Relaxed surfaces of KBa3TaSn2O10 (I4mm)

Miller indices refer to the conventional cell with roughly a = 4.1 Å, c = 29.8 Å. A slab's termination, or an adsorbate's site, needn't be the most stable one. Unless it was free, the lattice is the bulk crystal's, which may come from another functional.

A (001) slab (3 Ba, 1 K, 10 O, 2 Sn and 1 Ta atoms), relaxed in r2SCAN with the first 7 atoms held:
17
Lattice="4.0915 0 0 0 4.0915 0 0 0 28.1413" pbc="T T F"
Ba 2.046 2.046 12.009
O 0 0 12.086
O 2.046 0 14.023
O 0 2.046 14.023
Ta 0 0 14.138
O 0 0 16.008
K 2.046 2.046 16.204
O 0 0 7.915
Ba 2.046 2.046 8.013
Sn 0 0 9.967
O 2.046 0 9.976
O 0 2.046 9.976
O 2.046 0 18.141
O 0 2.046 18.141
Sn 0 0 18.2
Ba 2.046 2.046 20.09
O 0 0 20.232

A (110) slab (12 Ba, 4 K, 40 O, 8 Sn and 4 Ta atoms), relaxed in r2SCAN:
68
Lattice="5.7863 0 0 -2.8931 14.8944 0 0 0 27.3726" pbc="T T F"
O 1.479 4.227 8.054
O -1.279 10.754 8.128
O 1.289 14.861 8.229
K 2.805 2.138 8.959
Ba -0.093 12.835 9.133
Ba -0.012 8.713 9.248
O 0.115 1.895 9.318
Ba 2.86 5.996 9.259
O 2.99 12.981 9.337
Sn 0.135 4.076 9.429
Sn 3.034 10.765 9.394
Ta 5.479 0.057 9.48
O -0.181 6.152 9.508
O 2.718 8.751 9.452
O 4.204 3.927 10.497
O 1.294 10.977 10.46
O -1.313 14.827 10.724
O 1.381 4.106 10.994
O -1.581 10.824 11.027
O 1.524 14.867 11.006
O 0.096 8.748 12.134
Ta 2.746 0.069 12.237
Sn 2.969 4.047 12.224
O 2.993 6.137 12.165
Ba 2.944 8.738 12.234
Sn 0.064 10.788 12.21
O 2.897 1.94 12.284
K 0 2.116 12.261
Ba 0.053 6.012 12.253
Ba 2.886 12.833 12.27
O 0.032 12.887 12.259
O 1.64 10.781 13.523
O 4.509 4.109 13.551
O -1.52 14.829 13.593
O 1.616 4.109 13.822
O -1.253 10.781 13.849
O 1.373 14.829 13.779
Ta 5.639 0.069 15.135
O 0.003 1.94 15.088
K 2.893 2.116 15.112
Sn 0.076 4.047 15.149
Ba 2.946 6.012 15.12
Ba 0.051 8.738 15.138
Ba -0.007 12.833 15.103
O 2.925 12.887 15.113
O 0.1 6.137 15.207
O 2.989 8.748 15.239
Sn 2.957 10.788 15.163
O 1.312 10.824 16.346
O 4.274 4.106 16.379
O -1.369 14.867 16.367
O 1.58 14.827 16.649
O 1.311 3.927 16.876
O -1.6 10.977 16.913
Ta 2.586 0.057 17.892
Sn 3.029 4.076 17.944
O 2.713 6.152 17.865
O -0.176 8.751 17.921
Sn 0.14 10.765 17.978
O 0.097 12.981 18.035
O 3.008 1.895 18.055
Ba -0.033 5.996 18.114
Ba 2.881 8.713 18.125
Ba 2.8 12.835 18.239
K -0.088 2.138 18.414
O -1.604 14.861 19.144
O 1.614 10.754 19.245
O 4.373 4.227 19.319

A (101) slab (18 Ba, 6 K, 60 O, 12 Sn and 6 Ta atoms), relaxed in r2SCAN with the first 36 atoms held:
102
Lattice="8.183 0 0 -2.0458 15.0342 0 0 0 27.9604" pbc="T T F"
K 2.046 1.275 11.953
K 6.137 1.275 11.953
O 0 3.211 12.219
O 4.092 3.211 12.219
Ba 2.046 5.077 12.476
Ba 6.137 5.077 12.476
O 2.046 7.805 12.85
O 6.137 7.805 12.85
Sn 2.046 9.833 13.129
Sn 6.137 9.833 13.129
O 0 9.903 13.138
O 4.092 9.903 13.138
O 2.046 11.952 13.42
O 6.137 11.952 13.42
O 0 13.87 13.683
O 4.092 13.87 13.683
Ta 2.046 13.985 13.699
Ta 6.137 13.985 13.699
O 0 0.803 13.954
O 4.092 0.803 13.954
Sn 0 2.923 14.245
O 2.046 2.932 14.246
Sn 4.092 2.923 14.245
O 6.137 2.932 14.246
O 0 4.997 14.53
O 4.092 4.997 14.53
Ba 0 7.578 14.884
Ba 4.092 7.578 14.884
O 2.046 9.625 15.165
O 6.137 9.625 15.165
Ba 0 11.597 15.436
Ba 4.092 11.597 15.436
O 2.046 13.592 15.71
O 6.137 13.592 15.71
K 2.046 0.719 16.007
K 6.137 0.719 16.007
K 2.055 2.04 7.883
O 0.105 4.019 8.17
O 4.007 4.02 8.171
Ba 6.148 5.454 8.336
Ba 2.057 5.677 8.501
O 2.059 8.437 8.898
O 6.154 8.429 8.891
O 4.107 10.542 9.037
O 0.015 10.552 9.035
Sn 2.06 10.419 9.078
Sn 6.151 10.412 9.068
O 2.09 12.544 9.269
O 6.166 12.55 9.261
O 0.05 14.406 9.634
O 0.074 1.265 9.66
O 4.099 1.276 9.673
O 4.125 14.406 9.724
Ta 1.968 14.441 9.807
Ta 6.035 14.439 9.806
Sn 0.006 3.484 10.12
Sn 4.108 3.482 10.12
O 2.057 3.444 10.222
O 6.15 3.522 10.205
O 0.027 5.578 10.517
O 4.088 5.577 10.517
Ba -0.008 8.142 10.726
Ba 4.119 8.141 10.725
O 2.047 10.286 11.115
O 6.141 10.284 11.111
Ba -0.011 12.084 11.349
Ba 4.081 12.075 11.357
O 2.029 14.165 11.657
O 6.154 14.165 11.655
O -0.029 2.606 16.263
O 4.121 2.606 16.263
Ba 2.045 4.533 16.541
Ba 6.138 4.539 16.536
O 2.048 7.209 16.958
O 6.135 7.21 16.952
O 0 9.303 17.209
Sn 2.042 9.281 17.229
O 4.092 9.307 17.207
Sn 6.141 9.281 17.228
O 2.034 11.377 17.454
O 6.148 11.376 17.455
O -0.001 13.316 17.717
O 4.091 13.345 17.685
Ta 2.035 13.473 17.842
Ta 6.151 13.474 17.842
O -0.029 0.33 18.14
O 4.12 0.329 18.14
Sn 0.006 2.433 18.248
Sn 4.085 2.432 18.247
O 2.046 2.372 18.43
O -0.023 4.448 18.456
O 4.114 4.447 18.455
O 6.137 2.259 18.622
Ba 4.094 7.053 18.85
Ba -0.002 7.065 18.86
O 2.04 8.985 19.264
O 6.142 8.98 19.262
Ba 0.002 11.124 19.403
Ba 4.092 11.066 19.367
O 2.129 12.924 19.624
O 6.053 12.925 19.624
K 4.092 14.988 20.014

A (100) slab (15 Ba, 5 K, 50 O, 10 Sn and 5 Ta atoms), relaxed in r2SCAN:
85
Lattice="4.0915 0 0 0 29.7888 0 0 0 23.983" pbc="T T F"
O 0 1.905 7.677
O 2.046 3.982 7.779
O 2.046 10.698 7.836
O 2.046 25.877 7.838
O 0 27.907 7.803
Sn 0 4.052 7.921
K 0 17.011 7.947
O 2.046 19.153 7.879
Ba 0 20.829 7.94
Sn 0 25.751 7.897
O 2.046 0.006 8.02
O 0 6.074 7.994
Ba 0 8.755 7.95
Ba 0 12.825 8.031
O 0 23.762 8.003
Ta 0 0.069 8.075
O 2.046 14.685 8.053
O 2.046 8.605 9.845
Ba 2.046 23.715 9.849
K 2.046 2.166 9.926
O 0 3.948 9.934
Ba 2.046 5.936 9.881
O 0 10.719 9.921
Sn 2.046 10.698 9.895
Ta 2.046 14.95 9.933
O 2.046 16.846 9.925
O 0 19.039 9.934
Sn 2.046 18.997 9.918
O 2.046 21.144 9.922
O 0 25.912 9.936
Ba 2.046 27.713 9.906
O 0 0.032 9.958
O 2.046 12.794 9.983
O 0 14.792 9.99
Ta 0 0.089 11.992
O 0 1.944 11.992
Sn 0 4.071 11.992
O 2.046 4.051 11.992
O 0 6.12 11.992
Ba 0 8.746 11.992
O 2.046 10.622 11.992
Ba 0 12.8 11.992
O 2.046 14.771 11.992
K 0 17.008 11.992
O 2.046 19.054 11.992
Ba 0 20.913 11.992
O 0 23.693 11.992
Sn 0 25.703 11.992
O 2.046 25.827 11.992
O 0 27.881 11.992
O 2.046 29.781 11.992
O 0 0.032 14.025
O 0 3.948 14.049
O 2.046 12.794 14
O 0 14.792 13.993
O 0 19.039 14.049
O 0 25.912 14.047
K 2.046 2.166 14.057
Ba 2.046 5.936 14.102
O 2.046 8.605 14.138
O 0 10.719 14.062
Sn 2.046 10.698 14.088
Ta 2.046 14.95 14.051
O 2.046 16.846 14.058
Sn 2.046 18.997 14.065
O 2.046 21.144 14.062
Ba 2.046 23.715 14.135
Ba 2.046 27.713 14.077
Ta 0 0.069 15.908
O 2.046 14.685 15.93
O 2.046 0.006 15.963
O 0 6.074 15.989
Ba 0 8.755 16.033
Ba 0 12.825 15.952
K 0 17.011 16.036
Ba 0 20.829 16.043
O 0 23.762 15.98
Sn 0 4.052 16.062
O 2.046 10.698 16.147
O 2.046 19.153 16.104
Sn 0 25.751 16.086
O 2.046 25.877 16.145
O 2.046 3.982 16.204
O 0 27.907 16.18
O 0 1.905 16.306
